Relaxed crystal structures

La6Sn3O2 (C2/m), relaxed in r2SCAN:
{"group": "C2/m", "cell": {"a": 10.94, "b": 10.217, "c": 6.857, "beta": 109.52}, "sites": [["La", "4i", 0.3379, 0, 0.2958], ["La", "4i", 0.8013, 0, 0.2873], ["La", "4g", 0, 0.1835, 0], ["Sn", "2b", 0, 0.5, 0], ["Sn", "4h", 0, 0.2325, 0.5], ["O", "4i", 0.1415, 0, 0.0109]]}
